Relaxed structures from a DFT study of these cases:
- MoO2Cl2 adsorbed on a full inhibitor layer of N,N-dimethylaniline (bound by PhNMe2 → C8H10N* + ½ H2; 2.0 per nm²) on bare Mo(110)
- the reaction MoO2Cl2 → MoOCl2* + O* at a full inhibitor layer of N,N-dimethylaniline (bound by PhNMe2 → C8H10N* + ½ H2; 2.0 per nm²) on bare Mo(110)
- the reaction MoO2Cl2 → MoO2Cl* + Cl* at a full inhibitor layer of N,N-dimethylaniline (bound by PhNMe2 → C8H10N* + ½ H2; 2.0 per nm²) on bare Mo(110)
- MoO2Cl2 adsorbed on a full inhibitor layer of N,N-dimethylaniline (bound by PhNMe2 → C8H10N* + ½ H2; 2.0 per nm²), less one molecule per cell, on bare Mo(110)
- the reaction MoO2Cl2 → MoO2Cl* + Cl* at a full inhibitor layer of N,N-dimethylaniline (bound by PhNMe2 → C8H10N* + ½ H2; 2.0 per nm²), less one molecule per cell, on bare Mo(110)

They can include metastable forms and reference structures, such as a clean host or a free molecule. Learned potentials proposed many of the starting structures, and made any amorphous part.

A slab (C16Cl2H20Mo89N2O2), relaxed in r2SCAN+rVV10 with the first 44 atoms held:
131
Lattice="12.9631 0 0 -6.1003 11.8623 0 0 0 25" pbc="T T F"
Mo 6.482 0 6
Mo 9.15 0.539 6
Mo 11.819 1.078 6
Mo 1.525 1.618 6
Mo 4.194 2.157 6
Mo 6.863 2.696 6
Mo 9.532 3.235 6
Mo -0.762 3.774 6
Mo 1.906 4.314 6
Mo 4.575 4.853 6
Mo 7.244 5.392 6
Mo -3.05 5.931 6
Mo -0.381 6.47 6
Mo 2.288 7.01 6
Mo 4.957 7.549 6
Mo 7.625 8.088 6
Mo -2.669 8.627 6
Mo 0 9.166 6
Mo 2.669 9.706 6
Mo 5.338 10.245 6
Mo -4.957 10.784 6
Mo -2.288 11.323 6
Mo 0 0 8.223
Mo 2.669 0.539 8.223
Mo 5.338 1.078 8.223
Mo 8.007 1.618 8.223
Mo 10.676 2.157 8.223
Mo 0.381 2.696 8.223
Mo 3.05 3.235 8.223
Mo 5.719 3.774 8.223
Mo 8.388 4.314 8.223
Mo -1.906 4.853 8.223
Mo 0.763 5.392 8.223
Mo 3.431 5.931 8.223
Mo 6.1 6.47 8.223
Mo 8.769 7.01 8.223
Mo -1.525 7.549 8.223
Mo 1.144 8.088 8.223
Mo 3.813 8.627 8.223
Mo 6.482 9.166 8.223
Mo -3.813 9.706 8.223
Mo -1.144 10.245 8.223
Mo 1.525 10.784 8.223
Mo 4.194 11.323 8.223
Mo 4.215 2.159 10.435
Mo 6.88 2.697 10.439
Mo -0.373 6.469 10.442
Mo -4.956 10.783 10.446
Mo 9.153 0.564 10.458
Mo 11.806 1.088 10.458
Mo 1.534 1.593 10.451
Mo 9.534 3.266 10.464
Mo -0.771 3.78 10.451
Mo 1.882 4.321 10.471
Mo 4.554 4.851 10.476
Mo 7.241 5.384 10.489
Mo -3.031 5.937 10.479
Mo 2.283 7.014 10.467
Mo 4.972 7.549 10.459
Mo 7.638 8.094 10.455
Mo -2.684 8.634 10.466
Mo 0.005 9.145 10.453
Mo 2.681 9.708 10.454
Mo 5.363 10.257 10.454
Mo -2.31 11.322 10.456
Mo 0.372 11.84 10.457
Mo 8.019 1.612 12.545
Mo 2.708 0.579 12.59
Mo 5.328 1.096 12.577
Mo 3.014 3.233 12.607
Mo 8.419 4.322 12.639
Mo -1.852 4.888 12.611
Mo 0.798 5.344 12.637
Mo 6.064 6.498 12.621
Mo -1.457 7.561 12.643
Mo 1.154 8.165 12.597
Mo 3.812 8.651 12.579
Mo 6.468 9.177 12.61
Mo 1.525 10.826 12.573
Mo 0.042 -0.001 12.66
Mo 10.693 2.119 12.687
Mo 0.323 2.643 12.723
Mo 5.75 3.689 12.677
Mo 3.463 6.011 12.659
Mo 8.721 6.992 12.677
Mo -3.779 9.666 12.688
Mo -1.14 10.31 12.715
Mo 4.163 11.305 12.662
O 2.444 4.731 13.998
C 9.511 5.433 14.448
C 4.874 9.692 14.429
C -0.639 8.689 14.647
C 11.443 0.26 14.741
C 0.797 1.124 14.739
H -2.391 5.296 14.741
C -2.962 7.862 14.717
Mo 4.179 3.94 14.836
N 9.056 6.793 14.825
C -1.558 7.584 14.835
H 5.897 9.47 14.807
N 4.414 11.041 14.813
C 12.858 0 14.858
C 10.914 1.61 14.891
C 0.316 2.481 14.902
C -1.107 2.69 14.9
H 0.4 8.486 14.945
H 4.217 8.979 14.943
C -3.477 9.219 14.869
C -1.096 10.061 14.871
C -2.519 10.292 14.869
Cl 4.694 6.418 15.009
H 1.83 0.971 15.052
Cl 6.632 3.7 15.136
H 8.944 4.72 15.056
H -1.452 3.637 15.294
H -1.202 6.694 15.335
H -2.841 11.25 15.264
H 9.968 1.768 15.391
H 0.97 3.22 15.351
H -4.395 9.375 15.42
H -0.453 10.77 15.38
H 7.108 10.966 15.351
H 2.664 10.271 15.621
H 8.926 0.151 15.802
O 3.718 2.614 15.797
C 3.369 11.073 15.844
H 7.426 6.014 15.865
H 7.538 7.766 15.915
C 8.117 6.848 15.953
H 3.807 10.929 16.837
H 8.667 6.789 16.898

A slab (C16Cl2H20Mo89N2O2), relaxed in r2SCAN+rVV10 with the first 44 atoms held:
131
Lattice="12.9631 0 0 -6.1003 11.8623 0 0 0 25" pbc="T T F"
Mo 6.482 0 6
Mo 9.15 0.539 6
Mo 11.819 1.078 6
Mo 1.525 1.618 6
Mo 4.194 2.157 6
Mo 6.863 2.696 6
Mo 9.532 3.235 6
Mo -0.762 3.774 6
Mo 1.906 4.314 6
Mo 4.575 4.853 6
Mo 7.244 5.392 6
Mo -3.05 5.931 6
Mo -0.381 6.47 6
Mo 2.288 7.01 6
Mo 4.957 7.549 6
Mo 7.625 8.088 6
Mo -2.669 8.627 6
Mo 0 9.166 6
Mo 2.669 9.706 6
Mo 5.338 10.245 6
Mo -4.957 10.784 6
Mo -2.288 11.323 6
Mo 0 0 8.223
Mo 2.669 0.539 8.223
Mo 5.338 1.078 8.223
Mo 8.007 1.618 8.223
Mo 10.676 2.157 8.223
Mo 0.381 2.696 8.223
Mo 3.05 3.235 8.223
Mo 5.719 3.774 8.223
Mo 8.388 4.314 8.223
Mo -1.906 4.853 8.223
Mo 0.763 5.392 8.223
Mo 3.431 5.931 8.223
Mo 6.1 6.47 8.223
Mo 8.769 7.01 8.223
Mo -1.525 7.549 8.223
Mo 1.144 8.088 8.223
Mo 3.813 8.627 8.223
Mo 6.482 9.166 8.223
Mo -3.813 9.706 8.223
Mo -1.144 10.245 8.223
Mo 1.525 10.784 8.223
Mo 4.194 11.323 8.223
Mo 9.157 0.555 10.449
Mo 6.886 2.678 10.437
Mo 4.59 4.816 10.419
Mo 2.245 7.021 10.425
Mo 4.964 7.553 10.446
Mo 7.649 8.109 10.429
Mo 2.673 9.712 10.443
Mo -4.961 10.787 10.445
Mo 11.807 1.096 10.455
Mo 1.543 1.611 10.473
Mo 4.206 2.154 10.47
Mo 9.529 3.264 10.46
Mo -0.756 3.795 10.481
Mo 1.896 4.305 10.495
Mo 7.241 5.393 10.475
Mo -3.017 5.938 10.476
Mo -0.369 6.459 10.473
Mo -2.67 8.631 10.461
Mo -0.005 9.155 10.457
Mo 5.357 10.248 10.454
Mo -2.31 11.323 10.466
Mo 0.365 11.85 10.472
Mo 3.459 5.946 12.516
Mo 2.714 0.549 12.602
Mo 5.362 1.132 12.577
Mo 7.991 1.648 12.578
Mo 8.383 4.281 12.597
Mo -1.899 4.872 12.617
Mo 6.11 6.517 12.594
Mo 8.72 7 12.648
Mo 1.181 8.162 12.589
Mo 3.822 8.64 12.598
Mo 6.446 9.148 12.613
Mo 1.509 10.831 12.576
Mo 4.148 11.306 12.636
Mo -6.07 11.855 12.631
Mo 10.686 2.119 12.683
Mo 0.391 2.695 12.742
Mo 3.032 3.16 12.711
Mo 5.695 3.821 12.663
Mo -1.482 7.581 12.655
Mo -3.806 9.673 12.668
Mo 0.829 5.465 12.781
Mo -1.145 10.272 12.761
O 4.991 5.407 13.927
C 9.405 5.429 14.408
C 4.877 9.614 14.445
C 11.421 0.189 14.725
C 0.769 1.035 14.713
C -3.113 7.86 14.723
H -2.56 5.232 14.839
N 8.918 6.774 14.789
C -0.781 8.68 14.76
H 5.9 9.426 14.834
N 4.396 10.97 14.791
C 6.729 11.783 14.83
C 10.891 1.541 14.859
C 0.298 2.388 14.899
C -1.122 2.621 14.867
H 8.72 4.693 14.872
Mo 2.969 5.686 14.91
C -1.712 7.584 14.854
C -3.625 9.219 14.861
C -1.235 10.049 14.926
C -2.657 10.288 14.866
H 1.798 0.87 15.033
H 4.246 8.891 14.981
H 0.238 8.46 15.086
Cl 3.456 3.316 15.24
H -1.449 3.56 15.297
H -1.383 6.685 15.348
H 7.076 10.882 15.313
H -2.986 11.246 15.254
H 9.955 1.698 15.378
H 0.927 3.076 15.439
Cl 0.651 5.426 15.385
H -4.546 9.382 15.403
H -0.602 10.771 15.428
H 7.143 6.019 15.577
H 2.664 10.173 15.612
O 3.34 7.154 15.699
H 8.886 0.066 15.758
C 7.873 6.792 15.82
H 7.355 7.748 15.812
C 3.346 10.999 15.819
H 8.31 6.612 16.808
H 3.785 10.878 16.815

A slab (C16Cl2H20Mo89N2O2), relaxed in r2SCAN+rVV10 with the first 44 atoms held:
131
Lattice="12.9631 0 0 -6.1003 11.8623 0 0 0 25" pbc="T T F"
Mo 6.482 0 6
Mo 9.15 0.539 6
Mo 11.819 1.078 6
Mo 1.525 1.618 6
Mo 4.194 2.157 6
Mo 6.863 2.696 6
Mo 9.532 3.235 6
Mo -0.762 3.774 6
Mo 1.906 4.314 6
Mo 4.575 4.853 6
Mo 7.244 5.392 6
Mo -3.05 5.931 6
Mo -0.381 6.47 6
Mo 2.288 7.01 6
Mo 4.957 7.549 6
Mo 7.625 8.088 6
Mo -2.669 8.627 6
Mo 0 9.166 6
Mo 2.669 9.706 6
Mo 5.338 10.245 6
Mo -4.957 10.784 6
Mo -2.288 11.323 6
Mo 0 0 8.223
Mo 2.669 0.539 8.223
Mo 5.338 1.078 8.223
Mo 8.007 1.618 8.223
Mo 10.676 2.157 8.223
Mo 0.381 2.696 8.223
Mo 3.05 3.235 8.223
Mo 5.719 3.774 8.223
Mo 8.388 4.314 8.223
Mo -1.906 4.853 8.223
Mo 0.763 5.392 8.223
Mo 3.431 5.931 8.223
Mo 6.1 6.47 8.223
Mo 8.769 7.01 8.223
Mo -1.525 7.549 8.223
Mo 1.144 8.088 8.223
Mo 3.813 8.627 8.223
Mo 6.482 9.166 8.223
Mo -3.813 9.706 8.223
Mo -1.144 10.245 8.223
Mo 1.525 10.784 8.223
Mo 4.194 11.323 8.223
Mo 4.185 2.157 10.441
Mo -0.771 3.766 10.437
Mo 2.276 7.032 10.444
Mo 7.643 8.095 10.444
Mo -2.66 8.641 10.443
Mo -0.001 9.169 10.446
Mo -4.956 10.787 10.444
Mo 9.157 0.568 10.458
Mo 11.812 1.09 10.461
Mo 1.534 1.607 10.463
Mo 6.89 2.701 10.458
Mo 9.539 3.258 10.456
Mo 1.898 4.319 10.486
Mo 4.597 4.858 10.461
Mo 7.252 5.386 10.47
Mo -3.028 5.933 10.48
Mo -0.366 6.469 10.462
Mo 4.941 7.556 10.454
Mo 2.662 9.724 10.455
Mo 5.364 10.251 10.462
Mo -2.305 11.328 10.451
Mo 0.361 11.853 10.466
Mo 0.046 0.016 12.649
Mo 2.705 0.564 12.586
Mo 5.348 1.08 12.566
Mo 8.042 1.606 12.556
Mo 3.098 3.247 12.635
Mo 5.722 3.704 12.588
Mo -1.928 4.882 12.617
Mo 0.684 5.36 12.6
Mo 8.797 7.068 12.617
Mo 1.235 8.136 12.605
Mo 3.898 8.652 12.618
Mo 6.471 9.149 12.624
Mo -3.797 9.704 12.646
Mo 1.553 10.773 12.575
Mo 10.702 2.134 12.693
Mo 0.404 2.74 12.742
Mo 8.421 4.326 12.699
Mo 3.418 5.988 12.677
Mo 6.147 6.489 12.657
Mo -1.482 7.611 12.663
Mo -1.136 10.286 12.747
Mo 4.182 11.298 12.652
O 6.669 4.921 13.987
C 9.559 5.336 14.493
C 4.972 9.61 14.48
Cl 1.698 6.461 14.57
C 11.499 0.206 14.733
C 0.829 1.125 14.707
Mo 4.826 5.456 14.744
C -3.031 7.795 14.693
H -2.339 5.265 14.79
N 9.028 6.686 14.806
C -0.778 8.777 14.824
C -3.625 9.128 14.839
N 4.483 10.971 14.81
C 6.815 11.842 14.848
C 10.949 1.551 14.885
C 0.33 2.476 14.907
C -1.099 2.651 14.911
Cl 4.479 2.993 14.945
C -1.614 7.612 14.879
H 5.996 9.428 14.868
C -1.314 10.11 14.927
C -2.747 10.259 14.86
H 1.867 0.978 15.008
H 4.355 8.889 15.034
H 9.038 4.615 15.135
H 0.251 8.645 15.137
H -3.148 11.188 15.249
H -1.465 3.581 15.325
H -1.214 6.719 15.339
H 7.194 10.955 15.335
H 9.999 1.686 15.383
H 0.957 3.206 15.407
H -4.571 9.217 15.353
H -0.724 10.884 15.404
H 2.755 10.182 15.646
H 8.987 0.068 15.803
H 7.403 7.547 15.865
C 3.447 11 15.851
H 7.537 5.805 15.976
O 4.599 6.609 15.983
C 8.11 6.727 15.96
H 3.896 10.873 16.841
H 8.684 6.824 16.887
